Relaxed point defects in Hf3Al3C5 (P63/mmc)

Each is one defect in a periodic cell, named by the atoms that it adds and removes. Nearby atoms may have rearranged, and its site needn't be the most stable one. Unless it was free, the lattice is the bulk crystal's, which may come from another functional.

One interstitial He atom (Al18C30HeHf18), relaxed in r2SCAN with the lattice free:
67
Lattice="0.0001 -5.7529 0 4.9822 -2.8765 0 0.0004 0.0002 27.4129" pbc="T T T"
Hf 3.324 -5.768 0.002
Hf 1.663 -2.891 0.009
Hf 0.002 -0.015 0.002
C 0.001 -3.851 1.363
C 3.325 -3.851 1.363
C 1.663 -0.973 1.363
Hf 1.663 -4.814 2.586
Hf 4.98 -4.806 2.586
Hf 3.328 -1.93 2.586
C 3.324 -5.768 4.098
C 0.002 -0.015 4.098
C 1.663 -2.891 4.224
Al 4.941 -6.751 4.834
Al 1.663 -6.677 4.834
Al 3.367 -3.875 4.834
Al 1.663 -2.891 6.631
C 0.004 -3.849 6.843
C 3.321 -3.849 6.843
C 1.663 -0.976 6.843
Al 3.324 -5.768 6.943
Al 0.002 -0.015 6.943
Al 0.04 -3.828 8.847
Al 3.286 -3.828 8.847
Al 1.663 -1.018 8.847
C 3.324 -5.768 9.512
C 0.002 -0.015 9.512
C 1.663 -2.891 9.62
Hf 1.663 -4.806 11.093
Hf 0.005 -1.934 11.093
Hf 3.32 -1.934 11.093
C 0.003 -3.85 12.323
C 3.323 -3.85 12.322
C 1.663 -0.974 12.322
Hf 3.324 -5.768 13.68
Hf 1.662 -2.892 13.686
Hf 0.002 -0.014 13.68
C 1.663 -4.807 15.04
C 0.004 -1.934 15.04
C 3.322 -1.933 15.04
Hf 0.002 -3.85 16.283
Hf 3.324 -3.85 16.271
Hf 1.663 -0.974 16.271
C 3.33 -5.772 17.802
C 1.656 -2.895 17.798
C 0.002 -0.007 17.802
Al 1.705 -4.832 18.539
Al 3.279 -1.958 18.539
Al 0.004 -1.884 18.539
He 0.004 -3.849 19.296
C 1.666 -4.81 20.583
C 0.003 -1.929 20.583
C 3.321 -1.934 20.583
Al 3.314 -5.762 20.676
Al 1.673 -2.886 20.692
Al 0.002 -0.026 20.676
Al 1.664 -4.812 22.603
Al 0 -1.93 22.603
Al 3.326 -1.931 22.603
C 3.325 -5.768 23.27
C 1.662 -2.892 23.263
C 0.003 -0.013 23.27
Hf 0.003 -3.85 24.841
Hf 3.324 -3.85 24.842
Hf 1.663 -0.973 24.842
C 1.664 -4.809 26.055
C 0.002 -1.932 26.055
C 3.325 -1.932 26.055

One interstitial F atom (Al24C40FHf24), relaxed in r2SCAN with the lattice free:
89
Lattice="-3.3201 -5.7513 0 -6.6402 0 0 0 0.0003 -27.5225" pbc="T T T"
C -6.635 -3.85 -26.189
C -3.304 -3.85 -26.189
C -4.969 -0.964 -26.189
C -1.649 -0.971 -26.194
Hf -4.969 -4.796 -24.966
Hf -6.622 -1.934 -24.968
Hf -3.317 -1.934 -24.968
Hf -8.289 -4.805 -24.919
C -4.969 -2.888 -23.547
C -8.289 -2.891 -23.381
C -6.627 -0.01 -23.381
C -3.312 -0.01 -23.381
Al -6.563 -3.807 -22.694
Al -3.376 -3.807 -22.694
Al -4.969 -1.048 -22.695
Al -1.649 -0.971 -22.718
Al -8.289 -2.894 -20.832
Al -6.624 -0.008 -20.834
Al -3.315 -0.008 -20.834
C -6.596 -3.827 -20.715
C -3.342 -3.827 -20.715
C -4.969 -1.009 -20.715
C -1.649 -0.97 -20.673
Al -4.969 -2.887 -20.403
F -8.289 -4.805 -19.184
Al -6.71 -3.894 -18.612
Al -3.228 -3.894 -18.612
Al -1.649 -0.97 -18.616
Al -4.969 -0.876 -18.612
C -4.969 -2.887 -18.017
C -1.649 -2.815 -17.742
C -3.246 -0.048 -17.742
C -0.052 -0.048 -17.742
Hf -6.652 -1.916 -16.352
Hf -3.287 -1.916 -16.352
Hf -8.289 -4.805 -16.26
Hf -4.969 -4.831 -16.35
C -6.627 -3.845 -15.068
C -3.312 -3.845 -15.068
C -4.969 -0.974 -15.068
C -1.649 -0.971 -15.053
Hf -8.289 -2.88 -13.712
Hf -4.969 -2.887 -13.736
Hf -6.635 -0.017 -13.707
Hf -3.304 -0.017 -13.707
C -8.289 -4.808 -12.348
C -4.969 -4.808 -12.349
C -6.63 -1.927 -12.348
C -3.309 -1.927 -12.348
Hf -6.627 -3.84 -11.133
Hf -3.311 -3.84 -11.133
Hf -4.969 -0.978 -11.114
Hf -1.649 -0.975 -11.104
C -8.289 -2.884 -9.603
C -4.969 -2.885 -9.617
C -6.63 -0.017 -9.526
C -3.308 -0.017 -9.526
Al -8.289 -4.774 -8.888
Al -4.969 -4.768 -8.883
Al -6.624 -1.966 -8.869
Al -3.315 -1.966 -8.869
Al -6.629 -0.014 -6.995
Al -3.309 -0.014 -6.995
C -8.289 -4.808 -6.873
C -4.969 -4.807 -6.871
C -6.629 -1.931 -6.863
C -3.31 -1.931 -6.863
Al -8.289 -2.89 -6.787
Al -4.969 -2.891 -6.743
Al -8.289 -4.837 -4.872
Al -4.969 -4.845 -4.869
Al -6.636 -1.896 -4.855
Al -3.302 -1.896 -4.855
C -8.289 -2.893 -4.189
C -4.969 -2.891 -4.205
C -6.628 -0.01 -4.118
C -3.31 -0.01 -4.118
Hf -6.63 -3.851 -2.626
Hf -3.308 -3.851 -2.626
Hf -4.969 -0.966 -2.608
Hf -1.649 -0.967 -2.6
C -8.289 -4.803 -1.386
C -4.969 -4.802 -1.386
C -6.629 -1.932 -1.385
C -3.31 -1.932 -1.385
Hf -8.289 -2.894 -0.025
Hf -4.969 -2.89 -0.037
Hf -6.626 -0.009 -0.02
Hf -3.313 -0.009 -0.02

One interstitial H atom (Al24C40HHf24), relaxed in r2SCAN with the lattice free:
89
Lattice="-3.3219 -5.7544 0 -6.6438 0 0 0 0.0001 -27.3649" pbc="T T T"
Hf -4.991 -2.887 -27.352
Hf -1.669 -2.886 -27.361
Hf -3.329 -0.005 -27.347
Hf -0.009 -0.005 -27.347
C -6.652 -3.846 -25.993
C -3.329 -3.846 -25.993
C -4.991 -0.964 -25.993
C -1.669 -0.964 -25.995
Hf -8.313 -4.798 -24.763
Hf -4.991 -4.798 -24.758
Hf -6.652 -1.931 -24.784
Hf -3.329 -1.931 -24.784
C -4.991 -2.888 -23.265
C -1.669 -2.888 -23.266
C -3.329 -0.003 -23.178
C -0.008 -0.003 -23.178
Al -6.653 -3.805 -22.516
Al -3.329 -3.805 -22.516
Al -4.991 -1.002 -22.533
Al -1.669 -1.003 -22.532
Al -3.33 -0.005 -20.64
Al -0.008 -0.005 -20.64
C -6.652 -3.842 -20.513
C -3.33 -3.842 -20.513
C -4.991 -0.964 -20.522
C -1.669 -0.964 -20.522
Al -4.991 -2.882 -20.394
Al -1.669 -2.882 -20.389
Al -6.651 -3.88 -18.503
Al -3.33 -3.88 -18.503
Al -4.991 -0.929 -18.519
Al -1.669 -0.928 -18.519
C -4.991 -2.88 -17.858
C -1.669 -2.88 -17.861
C -3.33 -0.01 -17.771
C -0.008 -0.01 -17.771
Hf -8.313 -4.808 -16.252
Hf -4.991 -4.808 -16.254
Hf -6.652 -1.921 -16.273
Hf -3.33 -1.921 -16.273
C -6.651 -3.841 -15.041
C -3.33 -3.841 -15.041
C -4.991 -0.969 -15.044
C -1.669 -0.969 -15.043
Hf -4.991 -2.885 -13.688
Hf -1.669 -2.883 -13.681
Hf -3.328 -0.008 -13.683
Hf -0.01 -0.008 -13.683
C -8.313 -4.799 -12.319
C -4.991 -4.803 -12.316
C -6.655 -1.928 -12.319
C -3.326 -1.928 -12.319
Hf -6.645 -3.847 -11.109
Hf -3.336 -3.847 -11.109
Hf -4.991 -0.967 -11.137
Hf -1.669 -0.959 -11.107
C -4.991 -2.89 -9.55
C -3.325 -0.005 -9.549
C -0.013 -0.005 -9.549
C -1.669 -2.885 -9.423
Al -8.313 -4.861 -8.882
Al -4.991 -4.802 -8.862
Al -6.601 -1.897 -8.882
Al -3.381 -1.897 -8.882
Al -1.669 -2.885 -7.218
Al -4.991 -2.889 -6.875
Al -3.326 -0.006 -6.879
Al -0.011 -0.006 -6.879
C -8.313 -4.792 -6.841
C -4.991 -4.803 -6.849
C -6.661 -1.931 -6.841
C -3.32 -1.931 -6.841
H -1.669 -2.886 -5.191
Al -8.313 -4.88 -4.83
Al -4.991 -4.804 -4.839
Al -6.586 -1.887 -4.829
Al -3.396 -1.887 -4.829
C -4.991 -2.89 -4.125
C -1.669 -2.885 -4.084
C -3.325 -0.005 -4.124
C -0.012 -0.005 -4.124
Hf -6.635 -3.854 -2.561
Hf -3.346 -3.854 -2.561
Hf -1.669 -0.947 -2.559
Hf -4.991 -0.967 -2.538
C -8.313 -4.8 -1.353
C -6.654 -1.927 -1.353
C -3.327 -1.927 -1.353
C -4.991 -4.803 -1.347

One interstitial O atom (Al24C40Hf24O), relaxed in r2SCAN with the lattice free:
89
Lattice="-3.3187 -5.7471 0.0069 -6.6473 0.0057 0.0129 0.0534 0.0022 -27.5217" pbc="T T T"
C -6.561 -3.83 -26.171
C -3.237 -3.829 -26.174
C -4.898 -0.953 -26.172
C -1.58 -0.956 -26.181
Hf -8.229 -4.781 -24.955
Hf -6.562 -1.911 -24.965
Hf -3.227 -1.916 -24.953
Hf -4.896 -4.786 -24.942
C -9.869 -5.738 -23.406
C -8.226 -2.855 -23.418
C -4.913 -2.889 -23.387
C -3.208 0.003 -23.341
Al -6.604 -3.807 -22.712
Al -3.217 -3.828 -22.709
Al -4.898 -0.963 -22.741
Al -1.52 -0.971 -22.69
Al -4.924 -2.892 -20.87
Al -3.206 0.002 -20.897
C -4.834 -0.996 -20.773
Al -9.809 -5.728 -20.663
C -6.587 -3.834 -20.665
C -3.259 -3.796 -20.72
Al -8.238 -2.851 -20.621
C -1.536 -0.93 -20.612
O -9.343 -5.543 -18.831
Al -4.72 -1.05 -18.755
Al -3.314 -3.768 -18.652
Al -6.61 -3.856 -18.616
Al -1.731 -0.984 -18.556
C -1.658 -2.912 -17.89
C -4.975 -2.845 -17.879
C -3.327 -0.003 -17.806
C -0.161 -0.037 -17.595
Hf -8.314 -4.793 -16.255
Hf -4.99 -4.783 -16.292
Hf -6.646 -1.925 -16.288
Hf -3.341 -1.915 -16.278
C -1.662 -0.963 -15.071
C -6.657 -3.839 -15.048
C -3.322 -3.823 -15.044
C -4.985 -0.963 -15.042
Hf -4.983 -2.872 -13.686
Hf -1.663 -2.867 -13.701
Hf -3.323 -0.002 -13.689
Hf 0.002 -0.004 -13.691
C -8.303 -4.791 -12.324
C -4.979 -4.791 -12.333
C -6.642 -1.91 -12.327
C -3.317 -1.914 -12.331
Hf -6.639 -3.826 -11.11
Hf -3.312 -3.828 -11.115
Hf -4.977 -0.959 -11.091
Hf -1.656 -0.964 -11.097
C -4.975 -2.87 -9.589
C -1.652 -2.872 -9.606
C -3.316 -0.003 -9.525
C 0.009 -0.006 -9.52
Al -8.292 -4.751 -8.857
Al -4.975 -4.758 -8.865
Al -3.309 -1.949 -8.852
Al -6.639 -1.95 -8.846
Al -6.635 0.002 -6.97
Al -3.311 0 -6.952
C -4.967 -4.791 -6.854
C -8.291 -4.788 -6.847
C -6.632 -1.915 -6.843
C -3.307 -1.918 -6.849
Al -8.294 -2.871 -6.711
Al -4.97 -2.874 -6.75
Al -4.961 -4.822 -4.851
Al -8.289 -4.824 -4.842
Al -6.623 -1.879 -4.832
Al -3.309 -1.884 -4.837
C -8.288 -2.873 -4.188
C -4.964 -2.876 -4.181
C -9.948 -5.74 -4.092
C -6.623 -5.743 -4.107
Hf -6.62 -3.834 -2.602
Hf -3.298 -3.838 -2.609
Hf -4.962 -0.952 -2.584
Hf -1.637 -0.954 -2.594
C -8.28 -4.784 -1.367
C -4.957 -4.787 -1.373
C -6.621 -1.916 -1.369
C -3.297 -1.918 -1.374
Hf -8.28 -2.872 -0.013
Hf -4.954 -2.875 -0.014
Hf -6.622 0.006 -0.009
Hf -3.295 0.002 -0.012

One interstitial Zn atom (Al24C40Hf24Zn), relaxed in r2SCAN with the lattice free:
89
Lattice="-3.3295 -5.7677 0 -6.659 0 0 0 0.0002 -27.514" pbc="T T T"
Hf -6.658 -5.763 -27.472
Hf -3.328 -5.759 -27.484
Hf -4.99 -2.884 -27.489
Hf -1.666 -2.884 -27.489
C -6.658 -3.845 -26.122
C -3.328 -3.845 -26.124
C -4.993 -0.955 -26.125
C -1.663 -0.955 -26.125
Hf -8.323 -4.798 -24.899
Hf -4.992 -4.798 -24.899
Hf -6.658 -1.925 -24.926
Hf -3.328 -1.926 -24.922
C -8.323 -2.884 -23.402
C -4.992 -2.884 -23.402
C -6.658 -5.76 -23.308
C -3.328 -5.759 -23.312
Al -6.658 -3.801 -22.655
Al -3.328 -3.803 -22.654
Al -4.994 -0.995 -22.672
Al -1.662 -0.995 -22.672
Al -6.658 -5.762 -20.793
Al -3.328 -5.762 -20.785
C -6.658 -3.84 -20.653
C -3.328 -3.84 -20.652
C -4.993 -0.956 -20.662
C -1.663 -0.956 -20.662
Al -4.993 -2.878 -20.533
Al -1.663 -2.878 -20.533
Al -4.992 -0.918 -18.662
Al -1.664 -0.918 -18.662
Al -6.658 -3.879 -18.645
Al -3.328 -3.878 -18.643
C -4.993 -2.876 -18.001
C -1.663 -2.876 -18.001
C -6.658 0 -17.912
C -3.328 0 -17.91
Hf -8.321 -4.809 -16.394
Hf -4.994 -4.809 -16.394
Hf -6.658 -1.914 -16.421
Hf -3.328 -1.913 -16.417
C -6.658 -3.839 -15.185
C -3.328 -3.839 -15.188
C -4.993 -0.961 -15.188
C -1.663 -0.961 -15.188
Hf -9.987 -5.766 -13.829
Hf -6.658 -5.766 -13.819
Hf -4.993 -2.878 -13.835
Hf -1.663 -2.878 -13.835
C -8.319 -4.805 -12.461
C -4.996 -4.805 -12.461
C -6.658 -1.919 -12.477
C -3.328 -1.915 -12.462
Hf -6.658 -3.811 -11.265
Hf -3.328 -3.841 -11.281
Hf -5.019 -0.973 -11.263
Hf -1.637 -0.973 -11.263
C -8.313 -2.875 -9.692
C -5.002 -2.875 -9.692
C -6.658 -0.007 -9.692
C -6.658 -5.765 -9.549
Al -8.295 -4.818 -9.063
Al -5.02 -4.818 -9.063
Al -3.328 -1.889 -9.062
Al -6.658 -1.919 -8.882
Zn -3.328 -3.843 -7.723
Al -6.658 -5.765 -7.145
C -8.342 -4.792 -6.851
C -4.973 -4.792 -6.851
C -3.328 -1.943 -6.851
C -6.658 -1.92 -6.83
Al -8.239 -2.833 -6.44
Al -5.076 -2.833 -6.44
Al -6.658 -0.093 -6.44
Al -8.251 -4.845 -4.768
Al -5.064 -4.845 -4.768
Al -3.328 -1.837 -4.767
Al -6.658 -1.919 -4.649
C -3.328 -5.749 -4.241
C -4.979 -2.889 -4.24
C -1.677 -2.889 -4.24
C -6.658 -5.765 -4.045
Hf -3.328 -3.842 -2.551
Hf -6.658 -3.86 -2.499
Hf -4.977 -0.949 -2.498
Hf -1.679 -0.949 -2.498
C -8.328 -4.8 -1.335
C -4.987 -4.8 -1.335
C -6.658 -1.919 -1.336
C -3.328 -1.927 -1.335

One interstitial N atom (Al24C40Hf24N), relaxed in r2SCAN with the lattice free:
89
Lattice="3.3237 5.7545 -0.0226 3.3217 -5.7534 0 0.0939 0.0542 -27.5457" pbc="T T T"
C 3.462 -3.762 -26.218
C 1.803 -0.889 -26.218
C 5.118 -0.89 -26.234
C 3.459 1.987 -26.235
Hf 3.469 -1.843 -24.983
Hf 1.795 1.026 -25.005
Hf 5.13 1.032 -25.017
Hf 3.467 3.912 -25.017
C 1.787 -2.814 -23.457
C 0.155 0.079 -23.509
C 3.487 0.066 -23.412
C 1.809 2.972 -23.412
Al 3.456 -3.779 -22.758
Al 1.786 -0.886 -22.758
Al 3.458 1.986 -22.772
Al 5.195 -0.846 -22.73
Al 3.489 0.06 -20.871
Al 1.805 2.977 -20.871
C 3.457 -3.711 -20.793
Al 1.774 -2.821 -20.836
C 1.845 -0.919 -20.793
C 5.175 -0.858 -20.652
C 3.438 1.975 -20.723
Al 0.217 0.115 -20.533
Al 3.445 -3.62 -18.765
Al 1.918 -0.975 -18.765
Al 3.391 1.948 -18.667
Al 4.978 -0.971 -18.588
N 0.601 0.337 -18.649
C 1.735 -2.844 -17.952
C 5.038 -2.846 -17.854
C 3.384 0.018 -17.854
C 6.481 -0.104 -17.529
Hf 1.602 0.915 -16.412
Hf 3.294 -1.944 -16.322
Hf 4.957 0.926 -16.309
Hf 3.289 3.815 -16.309
C 3.313 -3.835 -15.06
C 1.666 -0.982 -15.06
C 4.964 -0.98 -15.075
C 3.29 1.89 -15.073
Hf 4.969 -2.9 -13.735
Hf 3.303 -0.015 -13.735
Hf 6.646 -0.009 -13.716
Hf 4.977 2.863 -13.737
C 1.654 0.945 -12.359
C 4.983 0.949 -12.365
C 3.322 3.826 -12.365
C 3.32 -1.929 -12.348
Hf 3.329 -3.842 -11.109
Hf 1.668 -0.964 -11.109
Hf 4.98 -0.971 -11.146
Hf 3.322 1.908 -11.144
C 4.987 -2.883 -9.626
C 3.327 -0.008 -9.626
C 6.657 -0.002 -9.554
C 4.995 2.874 -9.546
Al 3.365 -1.903 -8.873
Al 4.963 0.937 -8.9
Al 1.705 0.975 -8.872
Al 3.301 3.815 -8.9
Al 5.003 2.879 -7.015
Al 3.343 5.755 -7.008
C 3.34 -1.917 -6.871
C 1.68 0.96 -6.87
C 5.002 0.96 -6.89
C 3.342 3.837 -6.89
Al 3.342 0.001 -6.754
Al 1.681 2.879 -6.754
Al 3.315 -1.932 -4.861
Al 1.656 0.946 -4.86
Al 5.039 0.983 -4.888
Al 3.379 3.858 -4.888
C 3.352 0.007 -4.221
C 1.691 2.884 -4.221
C 1.685 -2.873 -4.12
C 0.024 0.004 -4.121
Hf 3.348 -3.831 -2.61
Hf 1.687 -0.954 -2.61
Hf 5.02 -0.947 -2.641
Hf 3.359 1.929 -2.638
C 3.36 -1.906 -1.397
C 1.699 0.971 -1.397
C 5.017 0.969 -1.411
C 3.356 3.846 -1.411
Hf 1.702 -2.863 -0.028
Hf 0.038 0.012 -0.032
Hf 3.363 0.013 -0.043
Hf 1.702 2.891 -0.043

One interstitial Co atom (Al24C40CoHf24, net moment 2 μB), relaxed in r2SCAN with the lattice free:
89
Lattice="3.3273 5.7625 0.0001 3.3273 -5.7625 -0.0001 0 -0.0003 -27.396" pbc="T T T"
Hf 1.663 -2.878 -27.393
Hf 0.002 0.002 -27.389
Hf 1.667 2.885 -27.392
C 3.329 -3.84 -26.037
C 1.662 -0.957 -26.036
C 4.995 -0.957 -26.036
C 3.329 1.925 -26.034
Hf 3.329 -1.915 -24.828
Hf 1.67 0.965 -24.813
Hf 4.987 0.965 -24.813
Hf 3.329 3.841 -24.802
C 1.662 -2.879 -23.278
C 3.329 0.005 -23.314
C 1.669 2.884 -23.278
C 0.002 0.001 -23.212
Al 3.329 -3.812 -22.574
Al 1.703 -0.963 -22.566
Al 4.955 -0.963 -22.566
Al 3.329 1.907 -22.555
Al 0.002 0.001 -20.703
C 3.329 -3.841 -20.566
C 1.665 -0.956 -20.562
C 4.992 -0.956 -20.562
C 3.329 1.922 -20.556
Al 1.665 -2.878 -20.533
Al 1.665 2.884 -20.533
Al 3.329 0.002 -20.41
Al 3.329 -3.863 -18.562
Al 1.628 -0.955 -18.554
Al 5.03 -0.955 -18.554
Al 3.329 1.943 -18.542
C 1.669 -2.878 -17.868
C 4.989 -2.878 -17.868
C 3.329 0 -17.921
C 3.329 -5.758 -17.812
Hf 3.329 -1.921 -16.323
Hf 1.659 0.964 -16.309
Hf 4.999 0.964 -16.309
Hf 3.329 3.849 -16.298
C 3.329 -3.836 -15.094
C 1.669 -0.957 -15.092
C 4.988 -0.957 -15.092
C 3.329 1.921 -15.091
Hf 3.329 -5.754 -13.727
Hf 1.67 -2.88 -13.73
Hf 4.987 -2.88 -13.73
Hf 3.329 0.002 -13.74
C 3.329 -1.921 -12.37
C 1.662 0.965 -12.37
C 4.995 0.965 -12.37
C 3.329 3.845 -12.379
Hf 1.656 -0.962 -11.172
Hf 5.002 -0.962 -11.172
Hf 3.329 1.935 -11.174
Hf 3.329 -3.839 -11.111
C 3.329 0.003 -9.694
C 3.329 -5.746 -9.562
C 1.676 -2.884 -9.559
C 4.981 -2.884 -9.559
Al 3.329 -1.768 -8.907
Al 1.794 0.889 -8.907
Al 4.863 0.889 -8.907
Al 3.329 3.846 -8.842
Co 3.329 -3.839 -8.065
C 3.329 -1.923 -6.825
C 1.66 0.967 -6.825
C 4.998 0.967 -6.825
C 3.329 3.846 -6.803
Al 3.329 0.004 -6.646
Al 1.703 2.907 -6.641
Al 4.955 2.907 -6.641
Al 3.329 5.724 -6.633
Al 3.329 -1.923 -4.783
Al 1.662 0.968 -4.783
Al 4.996 0.968 -4.783
Al 3.329 3.844 -4.763
C 3.329 -5.757 -4.173
C 1.667 -2.878 -4.169
C 4.991 -2.878 -4.169
C 3.329 0.004 -4.199
Hf 3.329 -3.838 -2.553
Hf 1.665 -0.957 -2.556
Hf 4.993 -0.957 -2.556
Hf 3.329 1.925 -2.556
C 3.329 -1.916 -1.362
C 1.666 0.964 -1.362
C 4.992 0.964 -1.362
C 3.329 3.845 -1.362
Hf 3.329 0.005 0.001

One interstitial Fe atom (Al24C40FeHf24, net moment 1.5 μB), relaxed in r2SCAN with the lattice free:
89
Lattice="3.3262 5.7606 -0.0003 3.3262 -5.7606 0.0003 0 0.0014 -27.41" pbc="T T T"
Hf 3.328 5.747 -27.406
C 3.328 -3.853 -26.052
C 1.662 -0.972 -26.051
C 4.994 -0.972 -26.051
C 3.328 1.911 -26.05
Hf 3.328 -1.928 -24.842
Hf 1.67 0.948 -24.834
Hf 4.986 0.948 -24.834
Hf 3.328 3.827 -24.817
C 3.328 -0.01 -23.336
C 1.668 2.869 -23.274
C 4.987 2.869 -23.274
C 3.328 5.746 -23.238
Al 3.328 -3.838 -22.597
Al 1.701 -0.966 -22.584
Al 4.954 -0.966 -22.584
Al 3.328 1.881 -22.578
Al 3.328 5.747 -20.7
C 3.328 -3.853 -20.585
C 1.665 -0.971 -20.579
C 4.99 -0.971 -20.579
C 3.328 1.906 -20.576
Al 1.665 2.869 -20.608
Al 4.99 2.869 -20.608
Al 3.328 -0.013 -20.412
Al 3.328 -3.865 -18.583
Al 1.628 -0.98 -18.571
Al 5.028 -0.98 -18.571
Al 3.328 1.938 -18.565
C 3.328 -0.013 -17.943
C 1.661 2.868 -17.863
C 4.994 2.868 -17.863
C 3.328 5.751 -17.834
Hf 3.328 -1.938 -16.337
Hf 1.658 0.951 -16.33
Hf 4.998 0.951 -16.33
Hf 3.328 3.831 -16.313
C 3.328 -3.85 -15.103
C 1.669 -0.97 -15.103
C 4.987 -0.97 -15.103
C 3.328 1.905 -15.103
Hf 3.328 -0.012 -13.751
Hf 1.659 2.867 -13.739
Hf 4.996 2.867 -13.739
Hf 3.328 5.755 -13.737
C 3.328 -1.932 -12.384
C 1.664 0.95 -12.385
C 4.992 0.95 -12.385
C 3.328 3.83 -12.397
Hf 1.654 -0.977 -11.173
Hf 5.001 -0.977 -11.173
Hf 3.328 1.922 -11.174
Hf 3.328 -3.851 -11.098
C 3.328 -0.011 -9.712
C 1.676 -2.898 -9.584
C 0.002 0.003 -9.582
C 1.654 2.863 -9.584
Al 3.328 -1.779 -8.906
Al 1.798 0.873 -8.905
Al 4.857 0.873 -8.905
Al 3.328 3.829 -8.864
Fe 3.328 -3.852 -8.101
C 3.328 -1.934 -6.83
C 1.665 0.947 -6.829
C 4.99 0.947 -6.829
C 3.328 3.827 -6.824
Al 1.696 2.885 -6.689
Al 4.959 2.885 -6.689
Al 3.328 5.711 -6.692
Al 3.328 -0.014 -6.642
Al 3.328 -1.945 -4.796
Al 1.654 0.952 -4.796
Al 5.001 0.952 -4.796
Al 3.328 3.828 -4.785
C 3.328 -0.013 -4.198
C 1.665 2.867 -4.158
C 4.99 2.867 -4.158
C 3.328 5.747 -4.157
Hf 3.328 -3.854 -2.558
Hf 1.663 -0.974 -2.565
Hf 4.992 -0.974 -2.565
Hf 3.328 1.908 -2.566
C 3.328 -1.932 -1.363
C 1.665 0.946 -1.363
C 4.99 0.946 -1.363
C 3.328 3.827 -1.363
Hf 3.328 -0.012 -0.004
Hf 1.667 2.868 0.002
Hf 4.989 2.868 0.002

One interstitial Ag atom (AgAl24C40Hf24), relaxed in r2SCAN with the lattice free:
89
Lattice="3.3315 5.7709 -0.0001 3.3315 -5.7709 0.0001 0 0.0005 -27.6649" pbc="T T T"
Hf 3.333 -5.762 -27.602
Hf 1.67 -2.885 -27.608
Hf 4.996 -2.885 -27.608
Hf 3.333 0.005 -27.591
C 3.333 -3.846 -26.246
C 1.667 -0.955 -26.247
C 4.998 -0.955 -26.247
C 3.333 1.924 -26.244
Hf 3.333 -1.925 -25.035
Hf 1.667 0.97 -25.014
Hf 4.999 0.97 -25.014
Hf 3.333 3.846 -25.038
C 1.667 -2.884 -23.525
C 1.667 2.886 -23.525
C 3.333 -5.763 -23.439
C 3.333 0.008 -23.447
Al 3.333 -3.805 -22.769
Al 1.669 -0.993 -22.786
Al 4.997 -0.993 -22.786
Al 3.333 1.963 -22.769
Al 3.333 -5.764 -20.884
Al 3.333 0.007 -20.867
C 3.333 -3.841 -20.771
C 1.667 -0.957 -20.781
C 4.999 -0.957 -20.781
C 3.333 1.93 -20.772
Al 1.667 -2.879 -20.634
Al 4.999 -2.879 -20.634
Al 3.333 -3.88 -18.759
Al 1.666 -0.92 -18.776
Al 5 -0.92 -18.776
Al 3.333 1.891 -18.759
C 1.666 -2.877 -18.13
C 4.999 -2.877 -18.13
C 0.001 0 -18.038
C 3.333 0 -18.046
Hf 3.333 -1.915 -16.535
Hf 1.667 0.96 -16.514
Hf 4.999 0.96 -16.514
Hf 3.333 3.856 -16.54
C 3.333 -3.841 -15.312
C 1.668 -0.961 -15.31
C 4.998 -0.961 -15.31
C 3.333 1.929 -15.308
Hf 3.333 -5.766 -13.951
Hf 1.67 -2.882 -13.957
Hf 4.996 -2.882 -13.957
Hf 3.333 0.002 -13.943
C 3.333 -1.92 -12.583
C 1.667 0.965 -12.583
C 4.999 0.965 -12.583
C 3.333 3.851 -12.608
Hf 3.333 -3.844 -11.371
Hf 1.636 -0.977 -11.384
Hf 5.03 -0.977 -11.384
Hf 3.333 1.964 -11.388
C 3.333 0.003 -9.779
C 1.697 2.907 -9.829
C 4.969 2.907 -9.829
C 3.333 5.74 -9.829
Al 3.333 -1.831 -9.157
Al 1.746 0.921 -9.161
Al 4.92 0.921 -9.161
Al 3.333 3.85 -8.964
Ag 3.333 -3.847 -7.947
Al 3.333 0.003 -6.955
C 3.333 -1.891 -6.771
C 1.693 0.949 -6.769
C 4.973 0.949 -6.769
C 3.333 3.85 -6.841
Al 1.728 2.923 -6.467
Al 4.938 2.923 -6.467
Al 3.333 5.703 -6.466
Al 3.333 -1.84 -4.747
Al 1.736 0.925 -4.746
Al 4.93 0.925 -4.746
Al 3.333 3.85 -4.669
C 3.333 -5.76 -4.167
C 1.675 -2.887 -4.168
C 4.991 -2.887 -4.168
C 3.333 0.003 -3.975
Hf 3.333 -3.844 -2.532
Hf 1.679 -0.952 -2.482
Hf 4.987 -0.952 -2.482
Hf 3.333 1.913 -2.483
C 3.333 -1.928 -1.304
C 1.661 0.968 -1.304
C 5.005 0.968 -1.304
C 3.333 3.85 -1.301
